Relaxed structures from a DFT study of Ti on Si's site at the Si core of the basal 30° Shockley partial in SiC (P63mc)

They can include metastable forms and reference structures, such as a clean host or a free molecule. Learned potentials proposed many of the starting structures, and made any amorphous part.

The defect in the perfect supercell (C448Si447Ti), relaxed in r2SCAN:
896
Lattice="18.6574 -20.1532 -1.5388 18.6574 20.1532 1.5388 0 0 12.3107" pbc="T T T"
Si 17.764 -17.627 0.006
C 17.764 -15.731 0.007
Si 15.989 -15.113 0.002
Si 21.326 -15.113 0.001
C 15.99 -13.225 0
C 21.324 -13.225 0.001
Si 14.214 -12.595 0
Si 19.546 -12.596 0
Si 24.877 -12.596 0
C 14.215 -10.701 0
C 19.546 -10.701 0
C 24.877 -10.702 0
Si 10.661 -10.078 0
Si 15.992 -10.078 0
Si 21.323 -10.078 0
Si 26.653 -10.078 0
C 10.662 -8.189 0
C 15.992 -8.189 0
C 21.323 -8.189 0
C 26.653 -8.189 0
Si 7.109 -7.559 0
Si 12.439 -7.558 0
Si 17.769 -7.558 0
Si 23.099 -7.558 0
Si 28.43 -7.559 0
C 7.11 -5.664 0
C 12.44 -5.663 0
C 17.769 -5.663 0
C 23.099 -5.664 0
C 28.429 -5.664 0
Si 5.334 -5.041 0
Si 10.663 -5.04 0
Si 15.993 -5.04 0
Si 21.323 -5.04 0
Si 26.652 -5.04 0
Si 31.982 -5.04 0
C 5.335 -3.152 0
C 10.664 -3.151 0
C 15.993 -3.151 0
C 21.322 -3.151 0
C 26.651 -3.151 0
C 31.981 -3.151 0
Si 3.558 -2.524 0
Si 8.888 -2.52 0
Si 14.216 -2.52 0
Si 19.546 -2.52 0
Si 24.875 -2.52 0
Si 30.203 -2.52 0
C 35.405 -0.668 0
C 3.561 -0.628 0
C 8.889 -0.625 0
C 14.217 -0.625 0
C 19.546 -0.625 0
C 24.874 -0.625 0
C 30.2 -0.625 0
Si 5.338 -0.002 0
Si 10.665 -0.001 0
Si 15.993 -0.001 0
Si 21.322 -0.001 0
Si 26.65 -0.001 0
Si 31.975 -0.002 0
C 18.657 -18.265 1.542
Si 20.435 -17.634 1.539
C 15.101 -15.739 1.54
C 20.434 -15.739 1.538
Si 18.657 -15.113 1.541
C 13.326 -13.227 1.539
C 18.658 -13.225 1.54
C 23.989 -13.227 1.539
Si 16.88 -12.595 1.539
Si 22.212 -12.595 1.539
C 11.55 -10.701 1.539
C 16.881 -10.701 1.539
C 22.212 -10.701 1.539
Si 13.327 -10.078 1.539
Si 18.658 -10.078 1.539
Si 23.988 -10.078 1.539
C 7.997 -8.19 1.539
C 13.327 -8.189 1.539
C 18.658 -8.189 1.539
C 23.988 -8.189 1.539
C 29.318 -8.19 1.539
Si 9.774 -7.558 1.539
Si 15.104 -7.558 1.539
Si 20.434 -7.558 1.539
Si 25.764 -7.558 1.539
C 9.775 -5.664 1.539
C 15.105 -5.663 1.539
C 20.434 -5.663 1.539
C 25.764 -5.664 1.539
C 31.094 -5.664 1.539
Si 7.998 -5.04 1.539
Si 13.328 -5.04 1.539
Si 18.658 -5.04 1.539
Si 23.987 -5.04 1.539
Si 29.317 -5.04 1.539
C 8 -3.152 1.539
C 13.329 -3.151 1.539
C 18.658 -3.151 1.539
C 23.987 -3.151 1.539
C 29.316 -3.151 1.539
Si 6.223 -2.52 1.539
Si 11.552 -2.52 1.539
Si 16.881 -2.52 1.539
Si 22.21 -2.52 1.539
Si 27.539 -2.52 1.539
Si 32.865 -2.52 1.542
C 6.226 -0.625 1.54
C 11.553 -0.625 1.539
C 16.881 -0.625 1.539
C 22.21 -0.625 1.539
C 27.537 -0.625 1.539
Si 8.002 -0.001 1.539
Si 13.329 -0.001 1.539
Si 18.658 -0.001 1.539
Si 23.986 -0.001 1.539
Si 29.313 -0.001 1.54
C 2.671 1.888 1.541
C 8 1.888 1.539
C 13.329 1.887 1.539
C 18.658 1.887 1.539
C 23.987 1.887 1.539
C 29.316 1.887 1.539
C 34.644 1.888 1.541
Si 4.447 2.52 1.54
Si 9.776 2.519 1.539
Si 15.105 2.519 1.539
Si 20.434 2.519 1.539
Si 25.763 2.519 1.539
Si 31.093 2.519 1.539
C 4.445 4.414 1.54
C 9.775 4.413 1.539
C 15.105 4.413 1.539
C 20.434 4.413 1.539
C 25.764 4.413 1.539
C 31.094 4.414 1.539
Si 7.998 5.037 1.539
Si 13.328 5.037 1.539
Si 18.658 5.037 1.539
Si 23.987 5.037 1.539
Si 29.317 5.037 1.539
C 7.997 6.926 1.539
C 13.327 6.926 1.539
C 18.657 6.926 1.539
C 23.988 6.926 1.539
C 29.318 6.926 1.539
Si 11.55 7.557 1.539
Si 16.881 7.557 1.539
Si 22.211 7.557 1.539
Si 27.541 7.557 1.539
C 11.55 9.451 1.539
C 16.881 9.451 1.539
C 22.211 9.451 1.539
C 27.542 9.451 1.539
Si 13.326 10.075 1.539
Si 18.658 10.075 1.539
Si 23.989 10.074 1.539
C 13.326 11.963 1.539
C 18.657 11.964 1.539
C 23.989 11.962 1.539
Si 15.102 12.594 1.539
Si 20.434 12.595 1.539
C 15.102 14.488 1.539
C 20.434 14.492 1.539
Si 18.657 15.121 1.539
C 18.656 17.028 1.539
Si 16.851 17.62 1.539
Ti 18.655 20.094 1.539
C 0.955 -0.667 1.648
C 32.848 -0.625 1.551
Si 2.691 -0.002 1.554
Si 34.621 -0.002 1.551
Si 17.767 -17.632 3.079
C 17.768 -15.738 3.079
Si 15.99 -15.115 3.078
Si 21.323 -15.116 3.078
C 15.992 -13.226 3.078
C 21.323 -13.227 3.078
Si 14.215 -12.596 3.078
Si 19.547 -12.595 3.078
Si 24.877 -12.596 3.078
C 14.215 -10.701 3.078
C 19.546 -10.701 3.078
C 24.877 -10.702 3.078
Si 10.661 -10.078 3.078
Si 15.992 -10.078 3.078
Si 21.323 -10.077 3.078
Si 26.653 -10.078 3.078
C 10.662 -8.189 3.078
C 15.992 -8.189 3.078
C 21.323 -8.189 3.078
C 26.653 -8.19 3.078
Si 7.109 -7.559 3.078
Si 12.439 -7.558 3.078
Si 17.769 -7.558 3.078
Si 23.099 -7.558 3.078
Si 28.429 -7.559 3.078
C 7.11 -5.664 3.078
C 12.44 -5.664 3.078
C 17.769 -5.663 3.078
C 23.099 -5.663 3.078
C 28.429 -5.664 3.078
Si 5.334 -5.041 3.078
Si 10.663 -5.04 3.078
Si 15.993 -5.04 3.078
Si 21.322 -5.04 3.078
Si 26.652 -5.04 3.078
Si 31.981 -5.041 3.079
C 5.336 -3.153 3.079
C 10.664 -3.151 3.078
C 15.993 -3.151 3.078
C 21.322 -3.151 3.078
C 26.651 -3.151 3.078
C 31.979 -3.153 3.08
Si 3.561 -2.52 3.08
Si 8.888 -2.52 3.078
Si 14.217 -2.52 3.078
Si 19.546 -2.52 3.078
Si 24.875 -2.52 3.078
Si 30.202 -2.52 3.079
C 3.578 -0.625 3.089
C 8.889 -0.625 3.078
C 14.217 -0.625 3.078
C 19.546 -0.625 3.078
C 24.874 -0.625 3.078
C 30.196 -0.626 3.082
C 35.535 -0.628 3.079
Si 0.002 -0.002 3.101
Si 5.346 0 3.083
Si 10.665 -0.001 3.078
Si 15.993 -0.001 3.078
Si 21.322 -0.001 3.078
Si 26.65 -0.001 3.078
Si 31.97 0 3.085
C 5.337 1.888 3.079
C 10.664 1.887 3.078
C 15.993 1.887 3.078
C 21.322 1.887 3.078
C 26.651 1.887 3.078
C 31.979 1.888 3.08
Si 7.112 2.52 3.078
Si 12.44 2.519 3.078
Si 17.77 2.519 3.078
Si 23.099 2.519 3.078
Si 28.428 2.519 3.078
Si 33.756 2.52 3.08
C 7.11 4.414 3.078
C 12.44 4.413 3.078
C 17.769 4.413 3.078
C 23.099 4.413 3.078
C 28.429 4.414 3.078
Si 5.333 5.037 3.078
Si 10.663 5.037 3.078
Si 15.993 5.037 3.078
Si 21.323 5.037 3.078
Si 26.652 5.037 3.078
Si 31.982 5.038 3.078
C 10.662 6.926 3.078
C 15.992 6.925 3.078
C 21.323 6.926 3.078
C 26.653 6.926 3.078
Si 8.885 7.557 3.078
Si 14.216 7.556 3.078
Si 19.546 7.557 3.078
Si 24.876 7.557 3.078
Si 30.206 7.557 3.078
C 8.884 9.451 3.078
C 14.215 9.451 3.078
C 19.546 9.451 3.078
C 24.877 9.451 3.078
Si 10.661 10.075 3.078
Si 15.992 10.075 3.078
Si 21.323 10.075 3.078
Si 26.654 10.075 3.078
C 15.992 11.964 3.078
C 21.323 11.964 3.078
Si 12.437 12.594 3.078
Si 17.769 12.595 3.077
Si 23.101 12.593 3.078
C 17.768 14.492 3.077
C 23.103 14.486 3.078
Si 15.988 15.108 3.08
Si 21.327 15.108 3.079
C 15.984 16.993 3.084
C 21.333 16.993 3.079
Si 19.56 17.62 3.101
C 18.656 -18.264 4.617
Si 20.434 -17.635 4.617
C 15.102 -15.739 4.617
C 20.434 -15.74 4.617
Si 18.657 -15.115 4.617
C 13.326 -13.227 4.617
C 18.658 -13.226 4.617
C 23.989 -13.227 4.617
Si 16.881 -12.596 4.617
Si 22.212 -12.596 4.617
C 11.55 -10.701 4.617
C 16.881 -10.701 4.617
C 22.211 -10.701 4.617
Si 13.327 -10.078 4.617
Si 18.658 -10.077 4.617
Si 23.988 -10.078 4.617
C 7.997 -8.19 4.617
C 13.327 -8.189 4.617
C 18.657 -8.189 4.617
C 23.988 -8.189 4.617
C 29.318 -8.19 4.617
Si 9.774 -7.558 4.617
Si 15.104 -7.558 4.617
Si 20.434 -7.558 4.617
Si 25.764 -7.559 4.617
C 9.775 -5.664 4.617
C 15.105 -5.663 4.617
C 20.434 -5.663 4.617
C 25.764 -5.664 4.616
C 31.093 -5.665 4.617
Si 7.998 -5.04 4.617
Si 13.328 -5.04 4.617
Si 18.658 -5.04 4.617
Si 23.987 -5.04 4.617
Si 29.316 -5.041 4.617
C 8 -3.152 4.617
C 13.329 -3.151 4.617
C 18.658 -3.151 4.617
C 23.986 -3.151 4.617
C 29.315 -3.152 4.617
Si 6.224 -2.52 4.617
Si 11.553 -2.52 4.617
Si 16.881 -2.52 4.617
Si 22.21 -2.52 4.617
Si 27.538 -2.52 4.617
Si 32.869 -2.521 4.617
C 0.89 -0.625 4.633
C 6.23 -0.626 4.62
C 11.554 -0.625 4.616
C 16.881 -0.625 4.617
C 22.21 -0.625 4.617
C 27.536 -0.625 4.618
C 32.867 -0.625 4.618
Si 2.67 -0.002 4.619
Si 8.004 -0.001 4.618
Si 13.329 -0.001 4.617
Si 18.658 -0.001 4.617
Si 23.986 -0.001 4.616
Si 29.311 -0.001 4.619
Si 34.644 -0.002 4.619
C 2.667 1.887 4.617
C 8 1.888 4.617
C 13.329 1.887 4.617
C 18.658 1.887 4.617
C 23.986 1.887 4.617
C 29.315 1.888 4.617
C 34.647 1.888 4.617
Si 4.445 2.518 4.617
Si 9.776 2.519 4.617
Si 15.105 2.519 4.617
Si 20.434 2.519 4.617
Si 25.763 2.519 4.617
Si 31.091 2.52 4.618
C 4.443 4.413 4.617
C 9.775 4.413 4.617
C 15.105 4.413 4.617
C 20.434 4.413 4.617
C 25.764 4.413 4.617
C 31.093 4.414 4.617
Si 7.998 5.037 4.617
Si 13.328 5.037 4.617
Si 18.658 5.037 4.617
Si 23.987 5.037 4.617
Si 29.317 5.038 4.617
C 7.997 6.926 4.617
C 13.327 6.925 4.617
C 18.657 6.926 4.617
C 23.988 6.926 4.617
C 29.318 6.926 4.617
Si 11.55 7.557 4.617
Si 16.881 7.556 4.617
Si 22.211 7.557 4.617
Si 27.541 7.557 4.617
C 11.55 9.451 4.617
C 16.881 9.451 4.617
C 22.211 9.451 4.617
C 27.542 9.452 4.617
Si 13.326 10.074 4.617
Si 18.657 10.075 4.616
Si 23.988 10.075 4.617
C 13.326 11.963 4.617
C 18.657 11.964 4.616
C 23.989 11.963 4.617
Si 15.102 12.592 4.617
Si 20.435 12.594 4.617
C 15.101 14.486 4.619
C 20.435 14.488 4.617
Si 18.656 15.108 4.62
C 18.654 16.993 4.624
Si 16.878 17.629 4.618
Si 17.767 -17.632 6.154
C 17.768 -15.738 6.154
Si 15.99 -15.115 6.155
Si 21.323 -15.116 6.156
C 15.992 -13.226 6.155
C 21.323 -13.227 6.155
Si 14.215 -12.596 6.155
Si 19.547 -12.595 6.155
Si 24.877 -12.596 6.155
C 14.215 -10.701 6.155
C 19.546 -10.701 6.155
C 24.877 -10.702 6.155
Si 10.662 -10.078 6.155
Si 15.992 -10.078 6.155
Si 21.323 -10.077 6.155
Si 26.653 -10.078 6.155
C 10.662 -8.189 6.155
C 15.992 -8.189 6.155
C 21.323 -8.189 6.155
C 26.653 -8.19 6.155
Si 7.108 -7.558 6.155
Si 12.439 -7.558 6.155
Si 17.769 -7.558 6.155
Si 23.099 -7.558 6.155
Si 28.429 -7.559 6.155
C 7.109 -5.664 6.155
C 12.44 -5.664 6.155
C 17.769 -5.663 6.155
C 23.099 -5.664 6.155
C 28.428 -5.664 6.155
Si 5.332 -5.04 6.155
Si 10.663 -5.04 6.155
Si 15.993 -5.04 6.156
Si 21.322 -5.04 6.155
Si 26.652 -5.04 6.155
Si 31.982 -5.041 6.155
C 5.334 -3.151 6.155
C 10.665 -3.151 6.155
C 15.993 -3.151 6.155
C 21.322 -3.151 6.155
C 26.65 -3.152 6.155
C 31.98 -3.152 6.155
Si 3.557 -2.52 6.155
Si 8.889 -2.52 6.155
Si 14.217 -2.52 6.155
Si 19.546 -2.52 6.155
Si 24.874 -2.52 6.155
Si 30.203 -2.52 6.155
C 3.56 -0.625 6.155
C 8.892 -0.625 6.155
C 14.217 -0.625 6.155
C 19.545 -0.625 6.155
C 24.873 -0.625 6.155
C 30.202 -0.625 6.155
C 35.535 -0.625 6.155
Si -0.002 0.001 6.156
Si 5.337 -0.002 6.155
Si 10.667 -0.001 6.155
Si 15.993 -0.001 6.155
Si 21.322 -0.001 6.155
Si 26.648 -0.001 6.155
Si 31.979 -0.001 6.155
C 5.334 1.887 6.155
C 10.665 1.887 6.155
C 15.993 1.887 6.155
C 21.322 1.887 6.155
C 26.65 1.888 6.155
C 31.981 1.888 6.155
Si 7.111 2.519 6.155
Si 12.441 2.519 6.155
Si 17.77 2.518 6.155
Si 23.099 2.519 6.155
Si 28.427 2.519 6.155
Si 33.758 2.519 6.155
C 7.109 4.413 6.155
C 12.44 4.413 6.155
C 17.769 4.413 6.155
C 23.099 4.413 6.155
C 28.428 4.414 6.155
Si 5.332 5.037 6.155
Si 10.663 5.037 6.155
Si 15.993 5.037 6.155
Si 21.323 5.037 6.155
Si 26.652 5.037 6.155
Si 31.982 5.038 6.155
C 10.662 6.926 6.155
C 15.992 6.925 6.155
C 21.323 6.926 6.155
C 26.653 6.926 6.155
Si 8.885 7.557 6.155
Si 14.215 7.556 6.155
Si 19.546 7.557 6.155
Si 24.876 7.557 6.155
Si 30.207 7.557 6.155
C 8.884 9.451 6.155
C 14.215 9.45 6.155
C 19.546 9.451 6.155
C 24.877 9.451 6.155
Si 10.661 10.075 6.155
Si 15.992 10.074 6.156
Si 21.323 10.075 6.155
Si 26.654 10.075 6.155
C 15.991 11.962 6.156
C 21.323 11.963 6.156
Si 12.437 12.594 6.156
Si 17.768 12.592 6.156
Si 23.1 12.595 6.155
C 17.767 14.486 6.157
C 23.101 14.49 6.155
Si 15.99 15.111 6.156
Si 21.323 15.113 6.155
C 15.989 17 6.157
C 21.324 17.003 6.155
Si 19.546 17.633 6.159
C 18.657 -18.265 7.691
Si 20.435 -17.634 7.694
C 15.1 -15.739 7.693
C 20.434 -15.739 7.695
Si 18.657 -15.112 7.692
C 13.326 -13.227 7.694
C 18.658 -13.225 7.693
C 23.989 -13.227 7.694
Si 16.88 -12.595 7.694
Si 22.212 -12.595 7.694
C 11.55 -10.701 7.694
C 16.881 -10.701 7.694
C 22.212 -10.701 7.694
Si 13.327 -10.078 7.694
Si 18.658 -10.078 7.694
Si 23.988 -10.078 7.694
C 7.997 -8.19 7.694
C 13.327 -8.189 7.694
C 18.658 -8.189 7.694
C 23.988 -8.189 7.694
C 29.318 -8.19 7.694
Si 9.774 -7.558 7.694
Si 15.104 -7.558 7.694
Si 20.434 -7.558 7.694
Si 25.764 -7.558 7.694
C 9.775 -5.664 7.694
C 15.105 -5.664 7.694
C 20.434 -5.663 7.694
C 25.764 -5.664 7.694
C 31.093 -5.665 7.694
Si 7.998 -5.04 7.694
Si 13.328 -5.04 7.694
Si 18.658 -5.04 7.694
Si 23.987 -5.04 7.694
Si 29.316 -5.041 7.694
C 8 -3.152 7.694
C 13.329 -3.151 7.694
C 18.658 -3.151 7.694
C 23.986 -3.151 7.694
C 29.315 -3.152 7.693
Si 6.224 -2.52 7.693
Si 11.553 -2.52 7.694
Si 16.881 -2.52 7.694
Si 22.21 -2.52 7.694
Si 27.538 -2.52 7.694
Si 32.869 -2.521 7.694
C 0.89 -0.625 7.678
C 6.23 -0.626 7.691
C 11.554 -0.625 7.695
C 16.881 -0.625 7.694
C 22.21 -0.625 7.694
C 27.536 -0.625 7.693
C 32.867 -0.625 7.693
Si 2.67 -0.002 7.692
Si 8.004 -0.001 7.693
Si 13.329 -0.001 7.695
Si 18.658 -0.001 7.694
Si 23.986 -0.001 7.694
Si 29.311 -0.001 7.692
Si 34.644 -0.002 7.692
C 2.667 1.887 7.694
C 8 1.888 7.694
C 13.329 1.887 7.694
C 18.658 1.887 7.694
C 23.986 1.887 7.694
C 29.315 1.888 7.694
C 34.647 1.888 7.694
Si 4.445 2.518 7.694
Si 9.776 2.519 7.694
Si 15.105 2.518 7.694
Si 20.434 2.519 7.694
Si 25.763 2.519 7.694
Si 31.091 2.52 7.693
C 4.443 4.413 7.694
C 9.775 4.413 7.694
C 15.105 4.413 7.694
C 20.434 4.413 7.694
C 25.764 4.413 7.694
C 31.093 4.414 7.694
Si 7.998 5.037 7.694
Si 13.328 5.037 7.694
Si 18.658 5.037 7.694
Si 23.987 5.037 7.694
Si 29.317 5.038 7.694
C 7.997 6.926 7.694
C 13.327 6.925 7.694
C 18.658 6.926 7.694
C 23.988 6.926 7.694
C 29.318 6.926 7.694
Si 11.55 7.557 7.694
Si 16.881 7.556 7.694
Si 22.211 7.557 7.694
Si 27.541 7.557 7.694
C 11.55 9.451 7.694
C 16.881 9.45 7.694
C 22.211 9.451 7.694
C 27.542 9.452 7.694
Si 13.326 10.074 7.694
Si 18.658 10.074 7.694
Si 23.988 10.075 7.694
C 13.326 11.963 7.694
C 18.658 11.962 7.694
C 23.989 11.964 7.694
Si 15.102 12.593 7.694
Si 20.434 12.594 7.694
C 15.101 14.488 7.694
C 20.434 14.489 7.694
Si 18.656 15.111 7.694
C 18.656 16.999 7.694
Si 16.879 17.632 7.694
Si 17.764 -17.627 9.227
C 17.764 -15.731 9.226
Si 15.989 -15.113 9.231
Si 21.326 -15.113 9.232
C 15.99 -13.225 9.233
C 21.324 -13.225 9.232
Si 14.214 -12.595 9.233
Si 19.546 -12.596 9.233
Si 24.877 -12.596 9.233
C 14.215 -10.701 9.233
C 19.546 -10.701 9.233
C 24.877 -10.702 9.233
Si 10.662 -10.078 9.233
Si 15.992 -10.078 9.233
Si 21.323 -10.078 9.233
Si 26.653 -10.078 9.233
C 10.662 -8.189 9.233
C 15.992 -8.189 9.233
C 21.323 -8.189 9.233
C 26.653 -8.19 9.233
Si 7.109 -7.559 9.233
Si 12.439 -7.558 9.233
Si 17.769 -7.558 9.233
Si 23.099 -7.558 9.233
Si 28.429 -7.559 9.233
C 7.11 -5.664 9.233
C 12.44 -5.664 9.233
C 17.769 -5.663 9.233
C 23.099 -5.664 9.233
C 28.429 -5.664 9.233
Si 5.334 -5.041 9.233
Si 10.663 -5.04 9.233
Si 15.993 -5.04 9.233
Si 21.322 -5.04 9.233
Si 26.652 -5.04 9.233
Si 31.981 -5.041 9.232
C 5.336 -3.153 9.232
C 10.664 -3.151 9.233
C 15.993 -3.151 9.233
C 21.322 -3.151 9.233
C 26.651 -3.151 9.233
C 31.979 -3.153 9.231
Si 3.561 -2.52 9.231
Si 8.888 -2.52 9.233
Si 14.217 -2.52 9.233
Si 19.546 -2.52 9.233
Si 24.875 -2.52 9.233
Si 30.202 -2.52 9.232
C 3.578 -0.625 9.222
C 8.889 -0.625 9.233
C 14.217 -0.625 9.233
C 19.546 -0.625 9.233
C 24.874 -0.625 9.233
C 30.196 -0.626 9.229
C 35.535 -0.628 9.232
Si 0.001 -0.001 9.21
Si 5.346 0 9.228
Si 10.665 -0.001 9.233
Si 15.993 -0.001 9.233
Si 21.322 -0.001 9.233
Si 26.65 -0.001 9.233
Si 31.969 0 9.226
C 5.337 1.888 9.232
C 10.664 1.887 9.233
C 15.993 1.887 9.233
C 21.322 1.887 9.233
C 26.651 1.887 9.233
C 31.979 1.888 9.231
Si 7.112 2.52 9.232
Si 12.44 2.519 9.233
Si 17.77 2.518 9.233
Si 23.099 2.519 9.233
Si 28.428 2.519 9.233
Si 33.756 2.52 9.231
C 7.11 4.414 9.233
C 12.44 4.413 9.233
C 17.769 4.413 9.233
C 23.099 4.413 9.233
C 28.429 4.414 9.233
Si 5.333 5.037 9.232
Si 10.663 5.037 9.233
Si 15.993 5.037 9.233
Si 21.323 5.037 9.233
Si 26.652 5.037 9.233
Si 31.982 5.038 9.233
C 10.662 6.926 9.233
C 15.992 6.925 9.233
C 21.323 6.926 9.233
C 26.653 6.926 9.233
Si 8.885 7.557 9.233
Si 14.215 7.556 9.233
Si 19.546 7.557 9.233
Si 24.876 7.557 9.233
Si 30.206 7.557 9.233
C 8.884 9.451 9.233
C 14.215 9.451 9.233
C 19.546 9.451 9.233
C 24.877 9.451 9.233
Si 10.661 10.075 9.233
Si 15.992 10.074 9.233
Si 21.323 10.075 9.233
Si 26.654 10.075 9.233
C 15.991 11.962 9.233
C 21.323 11.963 9.233
Si 12.437 12.594 9.233
Si 17.768 12.592 9.232
Si 23.1 12.595 9.233
C 17.767 14.486 9.232
C 23.101 14.49 9.233
Si 15.99 15.111 9.232
Si 21.323 15.113 9.233
C 15.989 17 9.232
C 21.324 17.003 9.233
Si 19.545 17.633 9.23
C 0.955 -0.667 10.664
C 18.657 -18.189 10.772
Si 20.442 -17.628 10.772
C 15.103 -15.739 10.772
C 20.442 -15.732 10.772
Si 18.657 -15.12 10.772
C 13.326 -13.227 10.772
C 18.657 -13.229 10.772
C 23.989 -13.227 10.772
Si 16.881 -12.596 10.772
Si 22.212 -12.596 10.772
C 11.55 -10.702 10.772
C 16.881 -10.701 10.772
C 22.211 -10.701 10.772
Si 13.326 -10.077 10.772
Si 18.658 -10.078 10.772
Si 23.988 -10.078 10.772
C 7.997 -8.19 10.772
C 13.327 -8.189 10.772
C 18.658 -8.189 10.772
C 23.988 -8.189 10.772
C 29.318 -8.19 10.772
Si 9.774 -7.558 10.772
Si 15.104 -7.558 10.772
Si 20.434 -7.558 10.772
Si 25.764 -7.558 10.772
C 9.775 -5.664 10.772
C 15.104 -5.663 10.772
C 20.434 -5.663 10.772
C 25.764 -5.664 10.772
C 31.094 -5.664 10.772
Si 7.998 -5.04 10.772
Si 13.328 -5.04 10.772
Si 18.658 -5.04 10.772
Si 23.987 -5.04 10.772
Si 29.317 -5.04 10.772
C 8 -3.152 10.772
C 13.329 -3.151 10.772
C 18.658 -3.151 10.772
C 23.987 -3.151 10.772
C 29.316 -3.151 10.772
Si 6.223 -2.52 10.771
Si 11.552 -2.52 10.772
Si 16.881 -2.52 10.772
Si 22.21 -2.52 10.772
Si 27.539 -2.52 10.772
Si 32.865 -2.52 10.768
C 6.226 -0.625 10.771
C 11.553 -0.625 10.772
C 16.881 -0.625 10.772
C 22.21 -0.625 10.772
C 27.537 -0.625 10.772
C 32.848 -0.625 10.76
Si 2.691 -0.002 10.758
Si 8.002 -0.001 10.772
Si 13.329 -0.001 10.772
Si 18.658 -0.001 10.772
Si 23.986 -0.001 10.772
Si 29.313 -0.001 10.771
Si 34.621 -0.002 10.76
C 2.671 1.888 10.77
C 8 1.888 10.772
C 13.329 1.887 10.772
C 18.658 1.887 10.772
C 23.987 1.887 10.772
C 29.316 1.887 10.772
C 34.644 1.888 10.77
Si 4.447 2.52 10.77
Si 9.776 2.519 10.772
Si 15.105 2.518 10.772
Si 20.434 2.519 10.772
Si 25.763 2.519 10.772
Si 31.093 2.519 10.771
C 4.445 4.414 10.771
C 9.775 4.413 10.772
C 15.104 4.413 10.772
C 20.434 4.413 10.772
C 25.764 4.413 10.772
C 31.094 4.414 10.772
Si 7.998 5.037 10.772
Si 13.328 5.037 10.772
Si 18.658 5.037 10.772
Si 23.987 5.037 10.772
Si 29.317 5.037 10.772
C 7.997 6.926 10.772
C 13.327 6.925 10.772
C 18.657 6.926 10.772
C 23.988 6.926 10.772
C 29.318 6.926 10.772
Si 11.55 7.556 10.772
Si 16.881 7.556 10.772
Si 22.211 7.557 10.772
Si 27.541 7.557 10.772
C 11.55 9.451 10.772
C 16.881 9.451 10.772
C 22.211 9.451 10.772
C 27.542 9.451 10.772
Si 13.326 10.074 10.772
Si 18.657 10.075 10.772
Si 23.988 10.075 10.772
C 13.326 11.963 10.772
C 18.657 11.964 10.772
C 23.989 11.963 10.771
Si 15.102 12.592 10.771
Si 20.435 12.594 10.771
C 15.101 14.486 10.77
C 20.435 14.488 10.771
Si 18.656 15.108 10.769
C 18.654 16.993 10.765
Si 16.878 17.629 10.771
C 5.334 1.888 12.311
C 10.664 1.887 12.311
C 15.993 1.887 12.311
C 21.322 1.887 12.311
C 26.651 1.887 12.311
C 31.981 1.887 12.311
Si 7.111 2.519 12.311
Si 12.44 2.519 12.311
Si 17.77 2.519 12.311
Si 23.099 2.519 12.311
Si 28.428 2.519 12.311
Si 33.758 2.519 12.311
C 7.11 4.414 12.311
C 12.44 4.413 12.311
C 17.769 4.413 12.311
C 23.099 4.413 12.311
C 28.429 4.413 12.311
Si 5.333 5.038 12.311
Si 10.663 5.037 12.311
Si 15.993 5.037 12.311
Si 21.323 5.037 12.311
Si 26.652 5.037 12.311
Si 31.983 5.037 12.311
C 10.662 6.926 12.311
C 15.992 6.925 12.311
C 21.323 6.926 12.311
C 26.653 6.926 12.311
Si 8.885 7.557 12.311
Si 14.216 7.556 12.311
Si 19.546 7.557 12.311
Si 24.876 7.557 12.311
Si 30.207 7.557 12.311
C 8.884 9.451 12.311
C 14.215 9.451 12.311
C 19.546 9.451 12.311
C 24.877 9.451 12.311
Si 10.661 10.075 12.311
Si 15.992 10.075 12.311
Si 21.323 10.075 12.311
Si 26.654 10.075 12.311
C 15.992 11.964 12.311
C 21.323 11.964 12.311
Si 12.437 12.594 12.311
Si 17.769 12.595 12.312
Si 23.101 12.593 12.311
C 17.768 14.492 12.312
C 23.103 14.486 12.311
Si 15.988 15.108 12.308
Si 21.327 15.108 12.31
C 15.984 16.993 12.304
C 21.333 16.993 12.309
Si 19.56 17.62 12.288
